Relaxed structures from a DFT study of a Si dangling bond (backed by two Si and one Ge) near the interface of HfO2/SiO2 on Si0.75Ge0.25(001) strained to Si

They can include metastable forms and reference structures, such as a clean host or a free molecule. Learned potentials proposed many of the starting structures, and made any amorphous part.

A reaction's end (Ge22H5Hf33O130Si100, charge +1), relaxed in r2SCAN:
290
Lattice="10.8885 0 0 0 10.8885 0 1.0626 -0.3853 38.1647" pbc="T T T"
O 2.824 2.787 0.096
O 8.29 8.161 0.142
Si 4.035 3.879 0.215
Si 9.463 9.287 0.192
Si 1.576 1.767 0.321
Si 1.984 7.071 0.284
Si 4.052 9.409 0.27
Si 7.188 6.999 0.394
Si 7.491 1.819 0.476
Si 9.128 3.592 0.476
Ge 2.808 0.075 1.534
Si 0.228 8.152 1.49
Si 8.504 0.072 1.627
Si 5.664 2.79 1.6
Si 3.058 5.525 1.633
Ge 5.569 8.201 1.623
Ge 8.285 5.407 1.726
Ge 10.936 2.774 1.76
Si 4.275 1.393 2.924
Ge 1.54 4.232 2.986
Si 9.79 6.808 2.95
Si 1.499 9.54 2.958
Ge 7.002 9.64 2.957
Si 6.896 4.111 3.125
Si 4.315 6.829 3.103
Si 9.747 1.315 3.169
Ge 2.913 2.754 4.344
Ge 8.381 8.179 4.333
Si 5.592 0.066 4.364
Si 8.324 2.735 4.42
Si 0.181 5.527 4.425
Si 2.888 8.22 4.361
Si 0.239 -0.027 4.458
Si 5.63 5.492 4.504
Si 6.947 1.4 5.748
Si 1.538 6.876 5.747
Si 1.569 1.386 5.788
Si 4.233 4.126 5.772
Si 9.715 4.115 5.769
Si 7.021 6.851 5.809
Si 9.715 9.541 5.759
Si 4.266 9.568 5.753
Ge 8.323 0.024 7.115
Si 2.949 0.061 7.148
Si 11.078 2.749 7.144
Ge 5.589 2.758 7.15
Ge 2.877 5.499 7.148
Si 8.389 5.496 7.159
Si 5.634 8.212 7.152
Ge 11.035 8.171 7.164
Si 9.708 1.384 8.497
Si 1.52 4.121 8.536
Si 4.295 6.832 8.526
Ge 1.552 9.585 8.521
Si 6.985 9.554 8.545
Si 4.27 1.389 8.57
Ge 6.987 4.161 8.55
Si 9.695 6.813 8.595
Si 5.669 0.045 9.916
Si 11.008 0.018 9.875
Ge 8.346 2.716 9.939
Si 2.927 2.809 9.884
Si 11.066 5.459 9.941
Ge 2.93 8.173 9.934
Si 8.329 8.21 9.942
Si 5.61 5.521 9.967
Si 1.479 1.445 11.095
Si 4.307 9.6 11.247
Si 4.294 4.122 11.339
Si 9.652 4.154 11.285
Si 1.536 6.805 11.318
Si 6.952 6.901 11.331
Si 9.696 9.55 11.325
Si 6.983 1.356 11.376
Ge 2.857 0.12 12.447
Ge 11.019 2.698 12.551
Si 5.656 2.747 12.742
Si 2.949 5.513 12.685
Ge 8.28 5.493 12.715
Si 11.067 8.171 12.671
Si 8.36 0.005 12.755
Ge 5.574 8.305 12.838
Ge 1.591 4.028 13.899
Si 1.628 9.57 13.857
Si 4.282 1.286 13.98
Si 9.784 1.308 14.065
Si 9.765 6.798 14.077
Si 6.983 4.072 14.185
Si 4.212 6.836 14.195
Ge 7.229 9.547 14.41
Si 5.034 10.178 14.927
Si 2.66 2.436 15.248
Si 0.542 0.134 15.31
Si 8.718 2.931 15.342
Si 10.945 5.165 15.251
Si 3.2 8.659 15.329
Si 5.84 5.724 15.467
O 1.573 1.329 15.745
Si 8.309 7.755 15.658
O 9.82 4.075 15.8
O 7.038 6.766 15.861
H 0.804 5.804 16.353
O 3.101 3.236 16.581
O 8.188 2.151 16.672
O 11.173 10.207 16.709
O 2.486 8.666 16.819
O 5.117 5.4 16.885
O 8.921 8.011 17.146
H 4.658 0.446 17.686
Si 1.271 9.346 17.699
H 5.336 0.161 17.808
O 6.508 3.548 18.015
Si 2.616 3.336 18.133
Si 7.875 2.689 18.176
O 1.094 3.938 18.22
O 10.061 5.86 18.17
Si 5.336 4.63 18.289
Si 9.815 7.444 18.395
O 11.245 8.201 18.374
O 9.256 3.421 18.648
O 2.694 1.858 18.747
O 3.851 4.176 18.789
Si 10.531 4.44 18.829
O 1.95 10.247 18.847
O 7.435 1.486 19.133
O 5.965 5.552 19.454
Si 2.068 0.732 19.713
O 9.025 7.702 19.803
O 0.571 1.266 20.062
O 6.673 10.05 20.144
Si 7.535 0.526 20.425
O 10.757 4.686 20.392
O 9.135 0.248 20.583
O 2.936 0.538 21.048
Si 6.404 5.171 20.975
Si 10.389 1.018 21.227
O 7.85 4.509 21.223
Si 9.211 7.973 21.402
Hf 6.005 8.786 21.492
O 5.296 4.14 21.595
O 6.404 6.646 21.668
O 10.387 8.938 21.731
O 7.085 1.19 21.815
O 3.26 5.734 21.821
Hf 9.728 4.444 22.006
O 4.152 8.207 22.016
O 10.029 2.4 22.067
O 9.335 6.561 22.247
O 7.874 8.559 22.221
O 2.868 3.115 22.324
O 1.556 7.674 22.309
Si 3.899 4.343 22.355
O 11.037 0.26 22.504
Si 3.022 7.165 22.525
O 5.391 10.264 22.744
Hf 3.16 1.014 22.967
O 11.303 4.797 23.307
Hf 0.701 9.212 23.288
Hf 7.592 6.626 23.504
O 2.59 9.931 23.452
Hf 6.585 0.832 23.71
O 4.913 1.945 23.751
O 1.594 1.794 23.893
O 3.846 4.582 24.01
O 6.478 4.997 23.975
Hf 10.438 1.518 24.132
O 8.868 4.844 24.108
O 8.412 1.962 24.171
O 3.358 7.192 24.2
O 5.886 7.607 24.189
Hf 1.853 3.809 24.339
Hf 4.44 9.179 24.297
O 11.47 7.806 24.819
Hf 10.437 6.012 24.901
O 10.641 10.578 24.897
O 8.741 7.437 24.951
Hf 5.044 5.909 25.141
O 6.22 10.131 25.059
O 3.716 0.323 25.211
Hf 7.506 3.59 25.174
O 11.004 3.059 25.419
O 1.387 5.461 25.63
O 6.586 1.655 25.714
Hf 4.547 2.186 25.89
O 2.721 2.992 26.061
O 5.592 3.998 26.083
Hf 2.16 7.299 26.173
O 3.718 8.757 26.193
O 6.703 6.257 26.476
O 3.766 6.008 26.666
O 8.601 9.752 26.684
O 9.794 5.976 26.772
Hf 6.818 -0.264 26.927
Hf 8.3 7.571 26.948
O 1.454 0.759 27.008
O 1.281 9.101 27.027
Hf 10.52 10.401 26.953
O 7.998 3.742 27.064
Hf 3.016 10.458 27.065
O 9.921 1.436 27.187
Hf 0.938 2.698 27.32
O 4.691 0.868 27.511
O 6.496 8.793 27.718
Hf 6.51 4.9 28.048
O 1.946 6.885 28.23
O 9.975 7.929 28.179
O 7.266 1.114 28.356
O 10.389 3.895 28.363
Hf 8.876 2.477 28.536
O 2.241 3.771 28.479
O 4.905 3.646 28.6
Hf 3.379 5.451 28.651
O 8.022 6.158 28.704
Hf 9.954 5.836 28.912
O 5.224 6.367 29.006
O 2.767 9.705 29.024
O 10.617 10.317 29.034
Hf 0.834 8.495 29.137
Hf 5.596 1.864 29.362
O 0.919 1.849 29.504
Hf 5.762 8.308 29.548
O 7.296 3.454 29.559
O 5.406 10.464 29.815
O 3.726 1.491 30.055
O 11.066 6.922 30.274
O 9.273 1.867 30.433
Hf 2.35 2.95 30.36
O 2.903 5.095 30.538
O 7.378 8.187 30.525
Hf 10.894 0.474 30.744
Hf 3.603 10.346 30.676
O 9.53 4.655 30.891
O 4.395 8.452 31.046
O 0.917 9.347 31.045
O 5.844 2.492 31.395
Hf 7.922 3.23 31.549
O 1.941 0.845 31.758
O 1.045 3.676 31.808
Si 10.567 4.493 32.109
Si 7.702 8.39 32.095
O 3.491 3.364 32.23
O 7.064 4.915 32.225
Hf 11.154 7.855 32.294
O 9.873 0.077 32.435
O 2.383 7.199 32.417
O 9.162 7.829 32.366
O 7.451 9.938 32.466
Hf 2.504 5.171 32.611
Si 4.824 2.588 32.668
O 7.798 1.694 32.788
O 11.224 5.8 32.781
O 6.488 7.577 32.909
O 3.206 9.825 32.857
O 4.256 1.106 33.049
Si 8.398 0.232 33.074
Si 2.743 0.464 33.145
O 4.711 5.928 33.093
Hf 4.045 7.938 33.113
O 9.741 3.577 33.208
Si 6.361 5.924 33.237
O 5.43 3.313 34.001
O 11.191 8.71 34.088
O 1.915 0.772 34.463
O 2.421 5.175 34.578
O 8.248 0.05 34.701
O 7.17 5.826 34.654
Si 9.961 3.425 34.866
O 3.404 7.591 34.974
O 11.488 2.878 35.209
O 8.772 2.497 35.416
O 9.622 4.903 35.417
O 9.246 7.46 35.399
O 3.472 2.537 35.487
Si 5.098 2.791 35.523
Si 10.746 8.127 35.514
Si 1.938 1.958 35.575
Si 8.474 6.051 35.604
Si 2.424 6.431 35.591
Si 7.788 1.229 35.702
O 6.176 1.558 35.668
O 11.808 6.966 35.891
O 5.43 3.787 36.779
O 10.799 9.207 36.764
O 1.836 1.274 37.045
O 2.834 5.857 37.066
O 7.857 5.982 37.111
O 8.106 0.765 37.212
H 5.769 9.599 37.232
H 10.703 3.652 37.333
O 3.998 7.926 37.97

A reaction's end (Ge22H5Hf33O130Si100, charge +1), relaxed in HSE06:
290
Lattice="10.8885 0 0 0 10.8885 0 1.0626 -0.3853 38.1647" pbc="T T T"
O 2.846 2.761 0.121
Si 4.051 3.856 0.231
O 8.315 8.138 0.17
Si 9.482 9.267 0.209
Si 1.599 1.742 0.337
Si 2.003 7.063 0.292
Si 4.072 9.393 0.285
Si 7.208 6.982 0.409
Si 7.502 1.8 0.497
Si 9.137 3.565 0.5
Si 0.25 8.136 1.504
Ge 2.831 0.056 1.553
Si 8.52 0.05 1.638
Si 5.68 2.774 1.618
Si 3.074 5.508 1.635
Ge 5.586 8.179 1.634
Ge 8.303 5.387 1.743
Ge 0.065 2.749 1.77
Si 4.3 1.375 2.941
Ge 1.557 4.215 2.988
Si 9.815 6.788 2.96
Si 1.521 9.519 2.974
Ge 7.02 9.616 2.966
Si 6.915 4.089 3.141
Si 4.335 6.803 3.112
Si 9.766 1.289 3.179
Ge 2.931 2.739 4.347
Ge 8.405 8.159 4.338
Si 5.616 0.042 4.371
Si 8.348 2.713 4.424
Si 0.203 5.506 4.431
Si 2.913 8.198 4.367
Si 5.651 5.473 4.515
Si 0.261 10.84 4.469
Si 6.979 1.365 5.747
Si 1.567 6.851 5.748
Si 1.59 1.37 5.794
Si 4.256 4.104 5.776
Si 9.736 4.096 5.772
Si 7.044 6.833 5.816
Si 9.743 9.515 5.767
Si 4.287 9.55 5.759
Ge 8.362 0.002 7.128
Si 0.212 2.733 7.147
Ge 5.609 2.714 7.13
Si 2.966 0.043 7.153
Ge 2.906 5.48 7.153
Si 8.413 5.476 7.158
Ge 11.068 8.143 7.163
Si 5.66 8.201 7.151
Si 9.746 1.37 8.514
Si 1.54 4.103 8.538
Ge 6.997 4.12 8.517
Si 4.317 6.829 8.523
Ge 1.568 9.569 8.528
Si 4.292 1.368 8.573
Si 9.722 6.796 8.593
Si 7.014 9.534 8.55
Si 5.694 0.029 9.914
Si 11.038 -0.001 9.904
Ge 8.363 2.705 9.923
Si 2.947 2.788 9.884
Si 11.095 5.443 9.939
Si 5.637 5.482 9.91
Ge 2.96 8.175 9.94
Si 8.36 8.183 9.934
Si 1.555 1.395 11.125
Si 4.296 4.143 11.31
Si 9.701 4.109 11.27
Si 1.555 6.81 11.311
Si 6.988 6.819 11.27
Si 4.397 9.544 11.265
Si 9.691 9.545 11.345
Si 7.008 1.343 11.367
Ge 2.957 0.056 12.488
Ge 11.039 2.64 12.533
Si 5.713 2.81 12.689
Si 2.965 5.533 12.683
Ge 8.34 5.475 12.681
Ge 5.673 8.16 12.737
Si 11.088 8.174 12.672
Si 8.338 -0.006 12.787
Si 4.151 1.562 13.889
Ge 1.51 4.102 13.85
Si 1.631 9.59 13.879
Si 9.763 1.315 14.075
Si 9.739 6.844 14.075
Si 6.997 4.119 14.165
Si 4.232 6.874 14.179
Ge 7.079 9.463 14.308
H 4.94 0.732 15.055
Si 2.555 2.571 15.246
Si 10.892 5.216 15.241
Si 0.537 0.169 15.306
Si 8.7 2.958 15.33
Si 3.194 8.691 15.358
Si 5.832 5.745 15.465
Si 8.264 7.801 15.637
Si 5.142 10.101 15.576
O 1.58 1.359 15.714
O 9.801 4.095 15.782
O 7.036 6.763 15.883
H 0.791 5.802 16.342
O 3.027 3.318 16.587
O 8.151 2.187 16.655
O 11.189 10.241 16.703
O 2.43 8.605 16.823
O 5.11 5.393 16.875
H 5.369 10.55 16.978
O 8.895 8.061 17.122
Si 1.258 9.356 17.696
O 6.454 3.53 18.032
Si 2.569 3.382 18.146
Si 7.843 2.706 18.165
O 1.05 3.981 18.24
O 10.033 5.909 18.157
Si 5.308 4.638 18.289
Si 9.773 7.491 18.382
O 11.196 8.257 18.388
O 9.208 3.472 18.623
O 2.655 1.897 18.736
O 3.816 4.211 18.788
Si 10.482 4.488 18.823
O 1.976 10.264 18.814
O 7.44 1.487 19.113
O 5.948 5.557 19.448
Si 2.056 0.747 19.69
O 8.991 7.735 19.795
O 11.436 1.236 20.043
O 6.646 10.063 20.127
Si 7.514 0.532 20.41
O 10.695 4.721 20.385
O 9.11 0.25 20.586
O 2.923 0.569 21.024
Si 6.376 5.183 20.974
Si 10.37 1.015 21.216
O 7.812 4.516 21.236
Si 9.181 7.98 21.397
Hf 5.982 8.795 21.475
O 5.263 4.163 21.591
O 6.376 6.658 21.661
O 7.057 1.195 21.796
O 3.231 5.753 21.828
O 10.355 8.932 21.756
O 10.02 2.403 22.047
Hf 9.692 4.449 22.009
O 4.138 8.218 22.012
O 9.297 6.565 22.231
O 7.844 8.562 22.21
O 2.848 3.138 22.328
O 1.546 7.7 22.308
Si 3.873 4.366 22.358
O 11.015 0.264 22.496
Si 3.006 7.186 22.527
O 5.387 10.261 22.743
Hf 3.134 1.028 22.947
O 11.265 4.796 23.311
Hf 0.687 9.225 23.29
O 2.581 9.951 23.44
Hf 7.566 6.638 23.5
Hf 6.569 0.842 23.694
O 4.885 1.936 23.74
O 1.573 1.81 23.873
O 3.827 4.6 24.009
O 6.459 5.009 23.982
Hf 10.426 1.533 24.118
O 8.843 4.859 24.104
O 8.395 1.981 24.158
O 3.342 7.214 24.198
O 5.866 7.611 24.199
Hf 1.832 3.822 24.339
Hf 4.427 9.195 24.3
O 11.452 7.819 24.819
Hf 10.415 6.025 24.897
O 8.723 7.435 24.948
O 10.632 10.603 24.896
Hf 5.029 5.914 25.15
O 6.21 10.15 25.056
O 3.701 0.323 25.221
Hf 7.484 3.603 25.177
O 10.996 3.056 25.418
O 1.368 5.476 25.615
O 6.567 1.671 25.69
Hf 4.529 2.183 25.875
O 2.704 2.997 26.049
O 5.572 4.002 26.085
Hf 2.145 7.308 26.173
O 3.698 8.767 26.191
O 6.69 6.259 26.483
O 3.744 6.02 26.667
O 8.6 9.758 26.684
O 9.78 5.987 26.77
Hf 6.816 -0.257 26.922
Hf 8.293 7.573 26.95
O 1.449 0.764 27.017
O 1.271 9.111 27.034
Hf 10.518 10.419 26.953
O 7.975 3.745 27.07
Hf 3.008 10.462 27.077
O 9.921 1.448 27.202
Hf 0.927 2.701 27.324
O 4.683 0.884 27.506
O 6.501 8.808 27.723
Hf 6.502 4.91 28.058
O 1.932 6.889 28.227
O 9.966 7.922 28.184
O 7.252 1.129 28.343
O 10.377 3.903 28.363
Hf 8.864 2.488 28.541
O 2.236 3.772 28.48
O 4.902 3.665 28.621
Hf 3.369 5.458 28.652
O 8.016 6.165 28.705
Hf 9.948 5.846 28.911
O 5.209 6.384 29.004
O 2.761 9.707 29.034
O 10.614 10.317 29.03
Hf 0.823 8.499 29.138
Hf 5.589 1.872 29.363
O 0.915 1.857 29.519
O 7.291 3.456 29.569
Hf 5.765 8.32 29.554
O 5.397 10.468 29.804
O 3.726 1.496 30.059
O 11.058 6.925 30.274
O 9.259 1.859 30.428
Hf 2.35 2.957 30.363
O 2.889 5.092 30.535
O 7.376 8.204 30.539
Hf 10.886 0.473 30.743
Hf 3.604 10.353 30.682
O 9.538 4.635 30.917
O 0.896 9.346 31.044
O 4.408 8.469 31.057
O 5.851 2.48 31.405
Hf 7.923 3.226 31.559
O 1.942 0.834 31.762
O 1.061 3.674 31.824
Si 10.581 4.481 32.129
Si 7.711 8.397 32.103
O 3.508 3.375 32.222
O 7.072 4.908 32.249
Hf 11.158 7.85 32.3
O 9.877 0.085 32.438
O 2.396 7.2 32.422
O 9.169 7.836 32.365
O 7.463 9.941 32.485
Hf 2.515 5.175 32.615
Si 4.826 2.585 32.672
O 7.813 1.696 32.8
O 11.239 5.797 32.776
O 6.505 7.578 32.918
O 3.212 9.828 32.86
O 4.247 1.108 33.044
Si 8.409 0.235 33.087
Si 2.741 0.461 33.15
O 4.731 5.94 33.106
Hf 4.056 7.94 33.121
O 9.775 3.57 33.24
Si 6.378 5.929 33.252
O 5.426 3.296 34.012
O 11.191 8.696 34.099
O 1.92 0.771 34.468
O 2.437 5.187 34.579
O 8.266 0.05 34.711
O 7.188 5.832 34.667
Si 9.985 3.415 34.895
O 3.421 7.596 34.981
O 11.509 2.868 35.247
O 8.8 2.482 35.436
O 9.629 4.888 35.443
O 9.267 7.444 35.419
O 3.487 2.514 35.506
Si 5.111 2.772 35.535
Si 10.762 8.117 35.528
Si 1.955 1.939 35.596
Si 8.489 6.042 35.623
Si 2.445 6.435 35.597
Si 7.808 1.223 35.717
O 6.198 1.551 35.67
O 11.832 6.967 35.899
O 5.442 3.759 36.796
O 10.812 9.188 36.784
O 1.867 1.243 37.058
O 2.854 5.862 37.07
O 7.872 5.976 37.126
O 8.113 0.763 37.228
H 5.79 9.584 37.249
H 10.7 3.622 37.353
O 4.013 7.92 37.988

A reaction's end (Ge22H5Hf33O130Si100, charge +1), relaxed in HSE06:
290
Lattice="10.8885 0 0 0 10.8885 0 1.0626 -0.3853 38.1647" pbc="T T T"
O 2.827 2.777 0.122
Si 4.035 3.867 0.232
O 8.293 8.156 0.169
Si 9.466 9.279 0.208
Si 1.581 1.756 0.337
Si 1.986 7.073 0.292
Si 4.05 9.408 0.284
Si 7.19 6.997 0.408
Si 7.486 1.813 0.497
Si 9.118 3.579 0.5
Si 0.23 8.146 1.503
Ge 2.81 0.069 1.553
Si 8.504 0.064 1.638
Si 5.661 2.784 1.618
Si 3.057 5.521 1.637
Ge 5.566 8.196 1.634
Ge 8.283 5.401 1.742
Ge 10.934 2.764 1.77
Si 4.277 1.388 2.94
Ge 1.538 4.23 2.99
Si 9.793 6.802 2.959
Si 1.498 9.533 2.972
Ge 6.999 9.635 2.966
Si 6.893 4.105 3.139
Si 4.314 6.819 3.113
Si 9.745 1.305 3.18
Ge 2.91 2.751 4.348
Ge 8.38 8.173 4.336
Si 5.593 0.061 4.373
Si 8.325 2.73 4.423
Si 0.18 5.521 4.431
Si 2.888 8.214 4.366
Si 0.238 -0.034 4.467
Si 5.628 5.487 4.514
Si 1.538 6.872 5.75
Si 1.568 1.382 5.792
Si 6.947 1.397 5.751
Si 4.23 4.122 5.777
Si 9.713 4.111 5.772
Si 7.021 6.847 5.814
Si 9.713 9.535 5.763
Si 4.266 9.562 5.756
Ge 8.324 0.021 7.116
Si 2.949 0.057 7.147
Si 11.077 2.745 7.143
Ge 5.587 2.753 7.149
Ge 2.876 5.496 7.149
Si 8.389 5.491 7.159
Si 5.634 8.209 7.151
Ge 11.033 8.164 7.163
Si 9.709 1.382 8.496
Si 1.516 4.117 8.534
Ge 6.982 4.159 8.55
Si 4.294 6.831 8.524
Ge 1.55 9.582 8.518
Si 6.982 9.551 8.542
Si 4.268 1.384 8.57
Si 9.693 6.809 8.596
Si 5.668 0.042 9.911
Si 11.008 0.016 9.871
Ge 8.345 2.713 9.933
Si 2.924 2.807 9.877
Si 11.065 5.453 9.937
Ge 2.927 8.17 9.928
Si 8.328 8.21 9.934
Si 5.606 5.521 9.959
Si 1.479 1.444 11.087
Si 4.305 9.598 11.239
Si 4.29 4.123 11.328
Si 9.652 4.15 11.279
Si 1.534 6.801 11.311
Si 6.949 6.902 11.319
Si 9.692 9.549 11.317
Si 6.982 1.353 11.369
Ge 2.86 0.119 12.437
Ge 11.016 2.691 12.54
Si 8.358 0.004 12.745
Si 5.654 2.749 12.724
Si 2.95 5.514 12.675
Ge 8.279 5.495 12.7
Si 11.063 8.168 12.656
Ge 5.57 8.29 12.812
Si 1.621 9.568 13.84
Ge 1.588 4.028 13.883
Si 4.276 1.301 13.965
Si 9.777 1.307 14.057
Si 9.76 6.801 14.063
Si 6.977 4.077 14.163
Si 4.213 6.836 14.185
Ge 7.222 9.541 14.394
Si 5.032 10.184 14.9
Si 2.654 2.438 15.236
Si 10.934 5.163 15.228
Si 0.54 0.134 15.291
Si 8.705 2.934 15.322
Si 3.192 8.657 15.309
Si 5.841 5.723 15.457
Si 8.307 7.749 15.65
O 1.574 1.323 15.717
O 9.805 4.077 15.765
O 7.039 6.762 15.847
H 0.783 5.794 16.339
O 3.084 3.23 16.573
O 8.171 2.163 16.653
O 11.182 10.21 16.691
O 2.495 8.676 16.802
O 5.129 5.39 16.875
O 8.922 8.009 17.134
H 4.686 0.304 17.532
H 5.382 0.047 17.635
Si 1.279 9.354 17.681
O 6.493 3.532 18.025
Si 2.605 3.339 18.124
Si 7.871 2.69 18.161
O 1.088 3.944 18.216
O 10.073 5.872 18.169
Si 5.332 4.624 18.283
Si 9.823 7.453 18.384
O 11.25 8.212 18.352
O 9.245 3.438 18.619
O 2.684 1.867 18.746
O 3.842 4.182 18.769
Si 10.525 4.446 18.82
O 1.959 10.254 18.826
O 7.455 1.478 19.115
O 5.959 5.543 19.449
Si 2.062 0.734 19.703
O 9.045 7.718 19.794
O 0.561 1.246 20.055
O 6.666 10.055 20.13
Si 7.531 0.526 20.414
O 10.736 4.672 20.384
O 9.127 0.246 20.591
O 2.928 0.548 21.037
Si 6.392 5.172 20.974
Si 10.385 1.012 21.225
O 7.832 4.512 21.233
Si 9.209 7.97 21.397
Hf 5.999 8.785 21.475
O 5.28 4.152 21.596
O 6.39 6.647 21.66
O 7.072 1.189 21.799
O 3.248 5.744 21.831
O 10.374 8.929 21.761
Hf 9.715 4.443 22.005
O 4.153 8.21 22.012
O 10.028 2.395 22.061
O 9.322 6.555 22.231
O 7.864 8.547 22.201
O 2.863 3.129 22.331
O 1.561 7.691 22.312
Si 3.889 4.357 22.361
O 11.032 0.26 22.503
Si 3.022 7.178 22.529
O 5.41 10.249 22.744
Hf 3.144 1.022 22.957
O 11.281 4.791 23.312
Hf 0.704 9.219 23.296
O 2.597 9.941 23.446
Hf 7.582 6.627 23.496
Hf 6.582 0.836 23.697
O 4.898 1.929 23.741
O 1.584 1.807 23.88
O 3.841 4.591 24.012
O 6.473 5.003 23.984
Hf 10.437 1.527 24.125
O 8.858 4.85 24.103
O 8.406 1.971 24.165
O 3.358 7.206 24.2
O 5.883 7.604 24.196
Hf 1.845 3.818 24.344
Hf 4.443 9.187 24.3
O 11.465 7.813 24.822
Hf 10.427 6.018 24.898
O 8.734 7.428 24.946
O 10.644 10.595 24.9
O 6.218 10.146 25.061
O 3.709 0.324 25.221
Hf 7.497 3.597 25.18
Hf 5.043 5.91 25.151
O 11.006 3.054 25.422
O 1.38 5.471 25.618
O 6.577 1.667 25.694
Hf 4.54 2.181 25.877
O 2.714 2.993 26.054
O 5.584 3.999 26.087
Hf 2.157 7.304 26.176
O 3.709 8.765 26.191
O 6.699 6.258 26.485
O 3.757 6.017 26.669
O 8.607 9.755 26.684
O 9.789 5.983 26.77
Hf 6.825 -0.259 26.925
Hf 8.302 7.57 26.949
O 1.455 0.761 27.019
O 1.281 9.108 27.034
Hf 10.525 10.414 26.956
O 7.985 3.743 27.072
Hf 3.016 10.46 27.076
O 9.927 1.444 27.202
Hf 0.935 2.699 27.327
O 4.691 0.883 27.508
O 6.507 8.807 27.726
Hf 6.511 4.909 28.058
O 1.942 6.887 28.228
O 9.976 7.922 28.182
O 7.259 1.127 28.348
O 10.385 3.901 28.365
Hf 8.871 2.485 28.543
O 2.242 3.77 28.482
O 4.909 3.665 28.621
Hf 3.379 5.454 28.654
O 8.025 6.164 28.705
Hf 9.956 5.845 28.911
O 5.218 6.383 29.007
O 2.769 9.706 29.034
O 10.621 10.315 29.032
Hf 0.832 8.498 29.139
Hf 5.594 1.871 29.365
O 0.919 1.855 29.519
O 7.296 3.454 29.57
Hf 5.768 8.321 29.555
O 5.402 10.47 29.807
O 3.73 1.497 30.061
O 11.064 6.925 30.275
O 9.265 1.859 30.431
Hf 2.352 2.957 30.366
O 2.893 5.092 30.537
O 7.379 8.205 30.538
Hf 10.89 0.473 30.745
Hf 3.608 10.355 30.683
O 9.54 4.638 30.915
O 0.903 9.347 31.046
O 4.41 8.471 31.059
O 5.853 2.484 31.406
Hf 7.926 3.229 31.56
O 1.945 0.837 31.763
O 1.061 3.676 31.825
Si 10.581 4.485 32.129
Si 7.713 8.398 32.103
O 3.507 3.376 32.224
O 7.072 4.91 32.248
Hf 11.159 7.853 32.301
O 9.878 0.085 32.44
O 2.397 7.203 32.422
O 9.171 7.835 32.365
O 7.465 9.941 32.486
Hf 2.516 5.177 32.616
Si 4.827 2.588 32.673
O 7.815 1.697 32.799
O 11.24 5.8 32.777
O 6.505 7.579 32.917
O 3.214 9.831 32.862
O 4.249 1.111 33.047
Si 8.41 0.237 33.088
O 4.73 5.942 33.105
Hf 4.056 7.943 33.121
Si 2.742 0.464 33.151
O 9.771 3.576 33.238
Si 6.377 5.93 33.251
O 5.423 3.303 34.013
O 11.188 8.702 34.098
O 1.918 0.776 34.467
O 2.435 5.191 34.58
O 8.262 0.055 34.712
O 7.184 5.835 34.666
Si 9.979 3.421 34.894
O 3.419 7.6 34.981
O 11.503 2.874 35.244
O 8.794 2.488 35.433
O 9.623 4.894 35.444
O 9.262 7.449 35.417
O 3.481 2.519 35.505
Si 5.104 2.778 35.535
Si 10.757 8.123 35.527
Si 1.949 1.946 35.594
Si 8.483 6.048 35.623
Si 2.441 6.441 35.596
Si 7.801 1.229 35.715
O 6.191 1.556 35.67
O 11.828 6.975 35.898
O 5.432 3.765 36.797
O 10.803 9.195 36.782
O 1.855 1.252 37.057
O 2.846 5.868 37.071
O 7.861 5.987 37.124
O 8.104 0.772 37.228
H 5.767 9.599 37.247
H 10.683 3.634 37.352
O 3.991 7.934 37.988
